Relaxed structures from a DFT study of these cases:
- Sn on Zn's site with added H near the interface of amorphous Al2O3 on amorphous InGaZn4O7
- Sn on Zn's site near the interface of amorphous Al2O3 on amorphous InGaZn4O7

They can include metastable forms and reference structures, such as a clean host or a free molecule. Learned potentials proposed many of the starting structures, and made any amorphous part.

A periodic cell (Al52Ga11HIn11O155SnZn43, charge +3), relaxed in r2SCAN:
274
Lattice="11 0 0 0 11 0 0 0 25.5228" pbc="T T T"
O 2.184 0.315 0.039
Al 3.621 1.351 0.034
Zn 3.568 4.393 0.029
Zn 0.554 1.325 0.194
O 5.53 3.924 0.167
O 8.551 7.742 0.207
Zn 2.296 6.939 0.344
Al 10.689 4.582 0.365
Zn 10.523 7.896 0.391
Zn 5.1 8.647 0.398
Ga 6.661 0.51 0.492
In 7.529 5.821 0.619
O 7.008 9.737 0.618
O 3.218 8.829 0.793
Zn 8.616 2.36 1.384
O 3.014 5.59 1.458
O 6.036 7.198 1.473
O 3.953 1.908 1.69
O 10.418 1.603 1.845
O 6.874 1.405 2.099
O 7.744 4.039 2.067
O 0.887 7.614 2.098
In 5.679 3.216 2.232
O 10.847 4.498 2.174
In 7.755 8.471 2.154
Zn 4.474 6.511 2.39
Zn 1.374 5.724 2.577
Zn 2.357 8.912 2.595
O 8.777 6.689 2.684
Zn 10.678 10.941 2.778
Ga 3.05 0.986 3.016
O 9.527 9.416 3.027
O 1.66 10.714 3.031
Zn 0.352 2.799 3.175
O 4.885 4.882 3.388
Zn 10.478 7.7 3.47
In 8.977 4.842 3.613
O 3.801 7.916 3.613
O 6.965 9.593 3.731
Zn 6.319 0.564 3.752
O 2.175 2.448 3.838
O 4.387 10.966 3.778
O 5.392 2.438 4.348
Zn 5.202 9.023 4.392
O 1.971 5.49 4.475
O 10.217 3.408 4.745
In 3.442 3.872 4.708
Ga 8.682 10.067 4.669
O 10.308 0.216 4.831
Zn 5.801 5.768 4.841
O 0.977 8.45 4.815
Zn 1.121 10.425 5.05
O 9.958 6.393 5.138
Zn 2.631 7.331 5.065
O 7.597 4.977 5.265
O 7.676 0.542 5.355
Zn 4.314 0.633 5.631
O 6.415 7.377 5.621
In 0.387 4.882 5.768
Zn 9.466 1.674 5.906
Ga 8.197 6.897 5.921
In 6.527 3.142 5.958
O 8.917 8.75 5.983
O 2.466 0.313 6.165
O 4.822 4.543 6.168
O 4.991 9.805 6.182
In 10.844 8.056 6.54
O 1.86 3.642 6.666
O 3.328 7.687 6.838
Zn 6.608 10.803 6.823
Zn 1.505 1.708 6.98
O 5.454 1.525 7.072
O 8.164 2.63 7.165
Zn 5.376 8.166 7.196
Zn 2.914 9.636 7.316
O 0.572 6.244 7.461
O 10.688 1.548 7.59
O 0.902 9.451 7.585
O 8.705 6.857 7.798
Zn 4.661 5.199 7.945
Zn 2.324 6.87 8.241
O 6.69 9.642 8.36
Ga 1.985 3.875 8.529
O 5.672 6.776 8.545
Zn 4.199 1.214 8.552
Zn 9.704 2.925 8.58
Zn 0.098 10.877 8.572
Zn 6.936 2.204 8.66
O 6.074 4.047 8.772
Zn 7.352 5.705 8.818
O 2.543 2.151 8.884
Zn 10.258 5.753 8.9
O 3.869 10.322 8.896
In 8.323 8.612 8.976
O 3.118 5.173 9.129
O 0.376 4.062 9.401
O 8.766 4.535 9.446
O 9.558 10.138 9.637
H 6.017 4.091 9.757
O 5.669 1.358 9.929
O 2.409 7.735 9.908
O 8.527 2.033 10.021
Zn 5.668 10.25 10.04
O 1.187 0.025 10.221
O 10.47 7.055 10.414
Zn 5.438 7.32 10.365
O 7.574 7.215 10.454
In 2.853 9.662 10.644
Ga 8.568 0.355 10.756
In 2.137 1.743 10.985
Ga 8.35 3.603 11.126
Ga 1.178 7.273 11.137
Zn 3.465 5.092 11.219
O 4.757 8.872 11.252
O 7.204 10.299 11.25
Ga 5.348 2.36 11.429
O 6.523 3.853 11.369
Zn 0.373 4.406 11.373
Zn 10.872 10.119 11.379
O 3.693 3.179 11.483
O 3.483 0.34 11.813
Sn 8.978 6.92 11.814
O 9.532 4.936 11.932
O 4.934 6.168 11.907
O 1.699 5.728 12.046
O 1.157 8.863 12.042
O 0.65 2.668 12.122
O 9.716 0.393 12.179
O 9.335 8.65 12.705
Zn 6.31 5.234 12.832
O 8.421 2.619 12.852
Zn 4.699 7.871 12.99
Zn 7.628 9.676 13.002
O 5.62 1.567 13.145
Ga 10.162 1.954 13.143
Al 4.086 0.484 13.44
O 7.975 6.26 13.567
Zn 0.04 8.619 13.705
O 2.955 7.497 13.84
Zn 9.565 5.155 13.982
Al 1.946 6.023 14.01
Ga 7.093 2.372 14.128
O 0.106 6.654 14.103
O 6.348 8.349 14.069
Zn 1.562 2.636 14.172
Zn 4.29 3.214 14.152
O 2.702 4.382 14.2
O 0.25 1.137 14.32
O 3.183 1.618 14.324
O 6.185 4.043 14.349
O 4.215 9.93 14.34
O 10.466 3.598 14.416
O 7.184 10.679 14.6
O 1.246 9.586 14.866
Al 7.541 7.373 15.017
Al 2.852 8.852 14.964
Al 5.78 9.776 15.283
Al 0.364 10.973 15.56
O 7.822 1.891 15.755
O 9.109 7.774 15.802
O 1.661 5.945 15.87
O 9.7 10.377 15.919
Al 8.137 0.18 15.981
O 4.286 5.682 15.992
Al 0.05 6.731 15.975
Al 10.749 3.725 16.14
Al 2.878 4.464 16.137
Al 5.855 4.758 16.095
O 1.476 3.213 16.248
O 4.596 3.232 16.174
O 6.768 6.361 16.183
O 10.021 5.369 16.485
O 5.32 0.123 16.567
O 3.188 8.338 16.599
O 6.494 8.888 16.666
O 7.367 4.137 17.001
Al 9.728 8.948 16.984
O 0.851 0.54 17.064
Al 4.827 1.762 17.129
O 0.319 8.155 17.061
O 9.826 2.844 17.275
Al 3.559 6.48 17.456
Al 1.609 1.972 17.552
Al 7.939 2.501 17.558
Al 8.551 5.31 17.566
O 7.746 0.055 17.724
Al 6.438 7.441 17.798
Al 1.907 8.608 17.848
O 3.275 1.503 17.94
O 3.009 4.741 17.908
Al 6.109 10.248 18
O 6.154 2.311 18.216
O 5.073 6.481 18.428
O 7.814 6.595 18.531
O 2.447 7.177 18.647
O 9.46 9.429 18.667
O 2.213 10.021 18.817
O 1.085 2.936 18.926
O 5.937 8.79 19.034
O 8.761 1.911 19.145
Al 10.192 3.057 19.137
O 9.197 4.579 19.108
O 5.099 0.116 19.335
Al 8.951 0.149 19.272
Al 3.335 0.311 19.254
Al 2.498 4.183 19.483
Al 5.749 3.091 19.734
O 3.944 3.118 20.087
O 6.481 4.683 20.068
O 1.134 5.286 20.085
Al 5.207 5.912 20.105
O 0.722 8.399 20.121
Al 9.993 8.505 20.07
Al 8.196 5.617 20.17
O 10.673 0.247 20.259
Al 2.022 6.951 20.351
Al 1.183 10.13 20.418
O 9.31 7.006 20.475
O 3.573 5.584 20.642
Al 5.026 8.643 20.568
O 7.745 10.776 20.561
O 2.446 0.41 20.784
Al 6.104 0.343 20.891
O 10.537 3.019 20.965
O 3.296 8.344 20.982
O 5.892 2.067 21.16
O 5.861 7.165 21.185
Al 0.579 4.35 21.44
Al 10.745 1.413 21.684
O 9.536 9.186 21.663
O 5.296 9.971 21.673
Al 4.229 2.638 21.845
O 8.394 5.539 22.043
O 2.203 3.748 22.058
O 1.829 6.64 22.154
Al 9.028 7.292 22.208
Al 8.396 10.464 22.241
O 0.958 10.055 22.356
O 9.23 1.109 22.522
Al 3.291 5.342 22.516
Al 2.351 0.311 22.579
O 3.957 1.145 22.774
O 4.715 4.09 22.808
Al 2.965 8.08 22.757
O 6.831 0.32 22.999
O 1.064 1.603 22.957
O 10.809 4.793 22.993
O 7.633 7.944 23.016
Al 5.971 7.235 23.082
O 4.21 6.844 23.164
O 10.431 7.487 23.308
O 7.56 3.379 23.402
Al 8.975 4.565 23.353
Al 10.615 9.313 23.375
Al 5.065 10.566 23.396
Al 7.9 1.658 23.541
O 3.256 9.851 23.509
Al 0.822 6.352 23.672
Al 1.64 3.261 23.783
O 8.96 9.942 23.917
Al 6.044 4.22 23.978
O 2.289 5.098 24.103
O 5.765 8.873 24.121
O 6.528 5.887 24.199
O 1.935 7.869 24.241
Al 7.698 8.885 24.573
O 3.03 2.737 24.751
Al 2.124 9.571 25.027
O 5.055 0.417 25.095
O 0.409 3.162 25.14
O 9.077 4.727 25.147
O 0.298 9.552 25.097
O 8.035 1.482 25.271
O 0.36 6.142 25.453

A periodic cell (Al52Ga11HIn11O155SnZn43, charge +3), relaxed in HSE06:
274
Lattice="11 0 0 0 11 0 0 0 25.5228" pbc="T T T"
O 2.186 0.313 0.007
Al 3.626 1.344 0.015
Zn 3.575 4.392 0.015
Zn 0.567 1.341 0.166
O 5.534 3.917 0.154
O 8.553 7.745 0.199
Al 10.701 4.593 0.343
Zn 2.285 6.953 0.333
Zn 10.525 7.899 0.357
Zn 5.109 8.647 0.377
Ga 6.668 0.508 0.468
In 7.543 5.831 0.602
O 7.013 9.736 0.596
O 3.221 8.833 0.767
Zn 8.623 2.355 1.363
O 3.026 5.604 1.435
O 6.05 7.201 1.456
O 3.967 1.89 1.672
O 10.436 1.609 1.827
O 7.762 4.052 2.046
O 6.882 1.404 2.069
O 10.865 4.509 2.148
O 0.897 7.612 2.097
In 7.761 8.475 2.133
In 5.706 3.22 2.208
Zn 4.48 6.523 2.378
Zn 1.393 5.724 2.565
Zn 2.367 8.919 2.571
O 8.774 6.698 2.688
Zn 10.684 10.949 2.763
Ga 3.068 0.999 3.014
O 9.527 9.424 3
O 1.678 10.724 3.025
Zn 0.359 2.817 3.16
O 4.892 4.891 3.365
Zn 10.474 7.71 3.458
In 8.976 4.851 3.603
O 3.808 7.929 3.607
Zn 6.319 0.593 3.748
O 6.973 9.603 3.695
O 4.391 0.003 3.816
O 2.202 2.467 3.826
O 5.465 2.48 4.291
Zn 5.233 9.017 4.384
O 1.986 5.486 4.475
Ga 8.681 10.062 4.643
O 10.225 3.43 4.721
In 3.468 3.888 4.666
O 10.302 0.214 4.807
Zn 5.824 5.734 4.837
O 0.968 8.45 4.827
Zn 1.11 10.422 5.023
O 9.96 6.381 5.136
Zn 2.631 7.348 5.057
O 7.612 4.965 5.26
O 7.686 0.525 5.353
O 6.415 7.356 5.612
Zn 4.267 0.546 5.686
In 0.397 4.883 5.752
Zn 9.451 1.65 5.912
In 6.521 3.12 5.949
Ga 8.197 6.894 5.911
O 8.922 8.733 5.938
O 2.414 0.272 6.205
O 4.818 4.516 6.159
O 5.035 9.774 6.175
In 10.826 8.035 6.527
O 1.819 3.637 6.686
Zn 6.611 10.797 6.825
O 3.294 7.696 6.85
Zn 1.489 1.712 6.999
O 5.423 1.514 7.051
O 8.135 2.615 7.165
Zn 5.346 8.138 7.183
Zn 2.823 9.609 7.382
O 0.548 6.231 7.453
O 10.665 1.528 7.599
O 0.834 9.396 7.639
O 8.693 6.88 7.796
Zn 4.66 5.179 7.946
Zn 2.293 6.86 8.254
O 6.709 9.675 8.392
Ga 1.963 3.873 8.541
O 5.665 6.77 8.546
Zn 4.189 1.207 8.561
Zn 9.691 2.908 8.597
Zn 0.064 10.859 8.592
Zn 6.924 2.215 8.677
O 6.073 4.054 8.793
Zn 7.354 5.709 8.816
O 2.531 2.154 8.897
Zn 10.255 5.753 8.916
O 3.846 10.317 8.902
In 8.307 8.611 8.983
O 3.106 5.168 9.117
O 0.365 4.062 9.422
O 8.759 4.531 9.454
O 9.531 10.125 9.668
H 6.018 4.094 9.773
O 5.652 1.367 9.935
O 2.39 7.739 9.919
O 8.514 2.031 10.041
Zn 5.668 10.257 10.059
O 1.19 0.019 10.226
O 10.472 7.034 10.447
Zn 5.43 7.308 10.371
O 7.582 7.224 10.462
In 2.849 9.659 10.652
Ga 8.559 0.356 10.783
In 2.133 1.732 10.993
Ga 8.343 3.603 11.138
Zn 3.459 5.083 11.238
Ga 1.177 7.272 11.159
O 4.746 8.867 11.246
O 7.182 10.341 11.298
Ga 5.34 2.358 11.441
O 6.52 3.845 11.383
Zn 0.364 4.404 11.397
Zn 10.87 10.114 11.377
O 3.684 3.169 11.477
O 3.472 0.334 11.824
Sn 8.971 6.918 11.822
O 9.514 4.941 11.946
O 4.933 6.165 11.917
O 0.654 2.658 12.127
O 1.697 5.73 12.065
O 1.15 8.862 12.054
O 9.726 0.396 12.183
O 9.332 8.633 12.714
Zn 6.312 5.23 12.846
O 8.425 2.615 12.868
Zn 4.691 7.878 12.993
Zn 7.632 9.67 13.023
Ga 10.166 1.952 13.149
O 5.612 1.575 13.158
Al 4.081 0.486 13.448
O 7.972 6.271 13.571
Zn 0.043 8.615 13.721
O 2.953 7.506 13.86
Zn 9.579 5.179 14.002
Al 1.957 6.027 14.037
Ga 7.095 2.372 14.141
O 0.121 6.657 14.135
O 6.341 8.352 14.08
Zn 1.557 2.639 14.19
Zn 4.288 3.205 14.187
O 2.707 4.388 14.22
O 0.235 1.147 14.345
O 3.176 1.619 14.321
O 10.479 3.613 14.423
O 6.182 4.037 14.363
O 4.211 9.937 14.355
O 7.184 10.676 14.619
O 1.243 9.597 14.884
Al 7.531 7.38 15.03
Al 2.846 8.861 14.981
Al 5.778 9.779 15.294
Al 0.361 10.982 15.579
O 7.818 1.885 15.769
O 9.094 7.785 15.813
O 1.676 5.947 15.896
O 9.7 10.384 15.936
Al 8.13 0.176 16
O 4.289 5.675 16.004
Al 0.07 6.727 15.998
Al 10.757 3.734 16.144
Al 5.856 4.754 16.106
O 4.603 3.227 16.197
Al 2.884 4.463 16.152
O 6.763 6.359 16.189
O 1.481 3.221 16.261
O 10.023 5.377 16.488
O 5.325 0.124 16.58
O 3.179 8.339 16.609
O 6.48 8.883 16.671
O 7.37 4.14 17.002
Al 9.725 8.949 16.987
O 0.854 0.556 17.074
O 0.315 8.154 17.069
Al 4.838 1.758 17.152
O 9.827 2.868 17.278
Al 3.554 6.479 17.459
Al 1.616 1.981 17.564
Al 7.947 2.511 17.561
Al 8.555 5.306 17.57
O 7.745 0.036 17.736
Al 6.437 7.437 17.8
O 3.279 1.501 17.95
O 3.017 4.74 17.919
Al 1.903 8.605 17.858
Al 6.11 10.241 18.005
O 6.167 2.316 18.228
O 5.068 6.49 18.432
O 7.811 6.587 18.532
O 2.441 7.171 18.648
O 9.469 9.429 18.67
O 2.212 10.019 18.818
O 1.089 2.944 18.932
O 5.944 8.787 19.038
O 8.777 1.902 19.128
Al 10.197 3.059 19.136
O 9.194 4.577 19.113
O 5.101 0.113 19.334
Al 8.955 0.143 19.269
Al 3.338 0.302 19.254
Al 2.507 4.187 19.492
Al 5.752 3.095 19.74
O 3.952 3.122 20.091
O 6.479 4.687 20.069
O 1.141 5.285 20.088
Al 5.209 5.916 20.104
O 0.728 8.401 20.12
Al 10 8.509 20.07
Al 8.195 5.622 20.166
O 10.674 0.244 20.257
Al 2.031 6.947 20.349
Al 1.183 10.133 20.416
O 9.305 7.015 20.468
O 3.579 5.582 20.639
Al 5.036 8.641 20.566
O 7.752 10.781 20.56
O 2.448 0.407 20.779
Al 6.111 0.344 20.888
O 10.542 3.014 20.961
O 3.309 8.337 20.974
O 5.894 2.066 21.159
O 5.866 7.164 21.183
Al 0.585 4.343 21.434
Al 10.753 1.409 21.677
O 9.539 9.186 21.659
O 5.301 9.973 21.664
Al 4.233 2.637 21.843
O 2.21 3.747 22.047
O 8.403 5.542 22.033
O 1.841 6.638 22.144
Al 9.034 7.292 22.2
Al 8.405 10.47 22.234
O 0.955 10.069 22.348
O 9.238 1.109 22.516
Al 3.296 5.34 22.508
Al 2.353 0.314 22.57
Al 2.98 8.073 22.744
O 3.957 1.145 22.767
O 4.719 4.085 22.808
O 1.07 1.608 22.945
O 6.837 0.323 22.983
O 10.814 4.797 22.978
O 7.64 7.933 23.014
Al 5.978 7.231 23.074
O 4.22 6.836 23.156
Al 8.983 4.572 23.343
O 10.439 7.487 23.291
O 7.572 3.384 23.396
Al 10.62 9.311 23.358
Al 5.067 10.565 23.381
Al 7.905 1.661 23.522
O 3.261 9.848 23.487
Al 0.831 6.352 23.652
Al 1.648 3.267 23.77
O 8.964 9.938 23.904
Al 6.053 4.218 23.972
O 2.293 5.096 24.088
O 5.771 8.871 24.101
O 6.533 5.883 24.196
O 1.943 7.87 24.217
Al 7.702 8.884 24.559
O 3.022 2.735 24.751
Al 2.128 9.571 24.997
O 5.06 0.413 25.077
O 0.41 3.174 25.115
O 9.087 4.743 25.132
O 0.305 9.546 25.073
O 8.036 1.482 25.249
O 0.369 6.152 25.432

A periodic cell (Al52Ga11HIn11O155SnZn43, charge +3), relaxed in HSE06:
274
Lattice="11 0 0 0 11 0 0 0 25.5228" pbc="T T T"
O 2.204 0.308 0.018
Al 3.642 1.343 0.014
Zn 3.598 4.36 0.038
O 5.543 3.885 0.147
Zn 0.577 1.331 0.165
Zn 2.356 6.894 0.233
O 8.583 7.762 0.202
Al 10.711 4.594 0.323
Zn 10.56 7.906 0.401
Zn 5.118 8.66 0.371
Ga 6.674 0.509 0.479
In 7.582 5.847 0.619
O 7.024 9.739 0.592
O 3.222 8.805 0.754
Zn 8.645 2.34 1.36
O 3.026 5.603 1.426
O 6.056 7.216 1.432
O 3.987 1.894 1.668
O 10.449 1.587 1.821
O 7.793 4.033 2.029
O 6.9 1.394 2.082
O 10.874 4.503 2.117
O 0.852 7.628 2.104
In 7.757 8.473 2.135
In 5.754 3.22 2.219
Zn 4.484 6.547 2.348
Zn 1.372 5.747 2.524
Zn 2.354 8.889 2.555
O 8.737 6.661 2.654
Zn 10.673 10.935 2.773
Ga 3.074 0.99 2.988
O 9.529 9.394 3.025
O 1.689 10.711 3.009
Zn 0.36 2.826 3.142
O 4.936 4.908 3.284
Zn 10.467 7.685 3.489
In 8.966 4.833 3.607
O 3.806 7.929 3.605
O 6.968 9.583 3.7
O 4.413 0.033 3.815
Zn 6.347 0.652 3.798
O 2.205 2.456 3.8
O 5.529 2.547 4.347
O 1.964 5.491 4.43
Zn 5.22 9.043 4.385
In 3.481 3.91 4.545
O 10.236 3.448 4.69
Ga 8.676 10.015 4.66
O 10.31 0.191 4.814
Zn 5.811 5.773 4.801
O 1.005 8.457 4.852
Zn 1.132 10.423 4.988
O 9.982 6.402 5.112
Zn 2.654 7.312 5.066
O 7.691 0.471 5.34
O 7.615 5.021 5.266
O 6.428 7.386 5.605
Zn 4.235 0.571 5.665
In 0.404 4.887 5.734
Zn 9.425 1.585 5.925
Ga 8.203 6.867 5.905
O 4.639 4.704 6.038
O 8.948 8.714 5.992
In 6.449 3.262 6.119
O 2.394 0.249 6.223
O 4.957 9.752 6.205
In 10.873 8.042 6.544
O 1.744 3.611 6.713
Zn 6.567 10.819 6.775
O 3.291 7.669 6.873
O 5.36 1.48 7.011
Zn 1.45 1.696 6.983
O 8.205 2.537 7.141
Zn 5.333 8.069 7.152
Zn 2.896 9.605 7.353
O 0.553 6.225 7.469
O 10.673 1.434 7.638
O 8.666 6.796 7.795
O 0.906 9.292 7.78
Zn 4.626 5.17 7.92
O 6.18 4.037 8.14
Zn 2.284 6.891 8.301
O 6.769 9.689 8.325
Zn 4.16 1.3 8.517
Ga 1.926 3.872 8.541
Zn 9.688 2.854 8.572
O 5.654 6.771 8.59
Zn 0.069 10.795 8.62
Zn 6.964 2.374 8.725
Zn 7.29 5.535 8.675
O 2.502 2.156 8.934
Zn 10.227 5.722 8.906
In 8.301 8.532 8.921
O 3.87 10.348 8.959
O 3.09 5.151 9.127
O 0.335 4.048 9.431
O 8.74 4.495 9.462
O 9.478 10.068 9.694
Zn 5.709 10.439 9.768
O 5.645 1.471 9.886
O 2.526 7.706 10.02
O 8.509 1.999 10.066
O 1.147 0.01 10.288
O 10.501 7.015 10.443
Zn 5.532 7.207 10.433
O 7.593 7.276 10.504
Ga 8.469 0.303 10.74
In 2.815 9.676 10.661
In 2.134 1.722 11.014
Ga 8.347 3.601 11.132
Zn 3.452 5.073 11.204
Ga 1.2 7.255 11.171
O 7.018 10.344 11.294
Ga 5.357 2.437 11.416
O 6.547 3.871 11.381
Zn 0.358 4.383 11.394
O 4.812 8.796 11.411
Zn 10.799 10.084 11.396
O 3.669 3.165 11.513
H 5.535 9.398 11.668
O 3.488 0.292 11.819
Sn 8.993 6.908 11.817
O 9.521 4.937 11.95
O 4.931 6.123 11.958
O 1.143 8.858 12.044
O 0.594 2.611 12.098
O 1.691 5.705 12.077
O 9.557 0.302 12.23
O 9.362 8.623 12.714
Zn 6.368 5.194 12.84
O 8.427 2.633 12.889
Zn 7.796 9.785 13.026
O 5.602 1.595 13.142
Ga 10.127 1.897 13.122
Zn 4.706 7.654 13.194
Al 4.082 0.495 13.446
O 7.988 6.268 13.574
Zn 0.073 8.595 13.727
O 2.914 7.493 13.891
Zn 9.577 5.144 13.997
Ga 7.082 2.374 14.144
Al 1.924 6.002 14.052
O 0.111 6.647 14.136
O 6.332 8.337 14.099
Zn 1.512 2.636 14.197
Zn 4.27 3.205 14.166
O 2.692 4.379 14.229
O 0.212 1.103 14.301
O 3.141 1.623 14.283
O 10.513 3.603 14.435
O 6.176 4.035 14.373
O 4.209 9.946 14.363
O 7.189 10.673 14.61
O 1.242 9.599 14.888
Al 7.541 7.372 15.031
Al 2.844 8.876 14.993
Al 5.784 9.768 15.286
Al 0.346 10.977 15.573
O 7.81 1.883 15.77
O 9.104 7.778 15.813
O 1.651 5.925 15.906
O 9.687 10.378 15.932
Al 8.12 0.176 16.009
O 4.283 5.676 15.995
Al 0.051 6.726 16.003
Al 5.852 4.752 16.105
O 4.589 3.22 16.186
Al 10.765 3.742 16.159
Al 2.883 4.45 16.155
O 6.758 6.359 16.188
O 1.483 3.207 16.269
O 10.011 5.374 16.494
O 5.338 0.126 16.573
O 3.18 8.338 16.613
O 6.501 8.891 16.673
O 7.365 4.138 17.002
Al 9.723 8.948 16.99
O 0.841 0.558 17.062
Al 4.838 1.757 17.15
O 0.314 8.155 17.069
O 9.825 2.868 17.281
Al 3.556 6.472 17.461
Al 1.615 1.97 17.57
Al 7.946 2.509 17.564
Al 8.549 5.301 17.576
O 7.747 0.046 17.743
Al 6.439 7.439 17.799
O 3.28 1.492 17.946
O 3.027 4.733 17.919
Al 1.9 8.6 17.865
Al 6.115 10.245 18.009
O 6.163 2.319 18.224
O 5.071 6.487 18.428
O 7.812 6.589 18.53
O 2.442 7.163 18.645
O 9.47 9.432 18.669
O 2.213 10.023 18.812
O 1.091 2.938 18.934
O 5.942 8.786 19.033
O 8.775 1.906 19.133
Al 10.197 3.059 19.141
O 9.193 4.576 19.116
O 5.109 0.116 19.334
Al 8.959 0.147 19.274
Al 3.345 0.297 19.255
Al 2.512 4.183 19.494
Al 5.754 3.097 19.738
O 3.954 3.119 20.093
O 6.481 4.688 20.064
O 1.146 5.281 20.082
Al 5.213 5.917 20.104
O 0.733 8.402 20.108
Al 10.004 8.509 20.066
Al 8.196 5.624 20.168
O 10.679 0.248 20.253
Al 2.036 6.941 20.347
Al 1.185 10.134 20.415
O 9.31 7.014 20.463
O 3.583 5.581 20.639
Al 5.042 8.64 20.567
O 7.755 10.78 20.557
O 2.454 0.404 20.776
Al 6.118 0.348 20.898
O 10.547 3.017 20.963
O 3.312 8.336 20.965
O 5.902 2.071 21.156
O 5.87 7.164 21.184
Al 0.591 4.346 21.434
Al 10.76 1.41 21.678
O 9.54 9.189 21.65
O 5.303 9.973 21.661
Al 4.247 2.64 21.846
O 8.399 5.549 22.029
O 2.213 3.754 22.053
O 1.845 6.634 22.139
Al 9.034 7.299 22.194
Al 8.412 10.473 22.231
O 0.96 10.068 22.341
O 9.243 1.112 22.512
Al 3.303 5.342 22.513
Al 2.363 0.312 22.568
Al 2.982 8.08 22.734
O 3.966 1.146 22.763
O 4.729 4.09 22.808
O 1.081 1.605 22.94
O 6.841 0.328 22.97
O 10.814 4.809 22.97
O 7.646 7.936 23.018
Al 5.985 7.233 23.084
O 4.221 6.846 23.158
Al 8.982 4.579 23.337
O 10.44 7.493 23.278
O 7.578 3.386 23.39
Al 10.628 9.312 23.363
Al 5.076 10.562 23.382
Al 7.91 1.664 23.521
O 3.266 9.851 23.484
Al 0.819 6.358 23.638
Al 1.658 3.263 23.77
O 8.973 9.945 23.898
Al 6.063 4.221 23.979
O 2.31 5.104 24.097
O 5.779 8.878 24.095
O 6.54 5.887 24.208
O 1.934 7.884 24.193
Al 7.72 8.887 24.563
O 3.028 2.727 24.747
Al 2.134 9.569 25
O 5.071 0.408 25.076
O 0.412 3.166 25.1
O 9.097 4.753 25.118
O 0.313 9.557 25.073
O 8.037 1.48 25.246
O 0.384 6.156 25.421
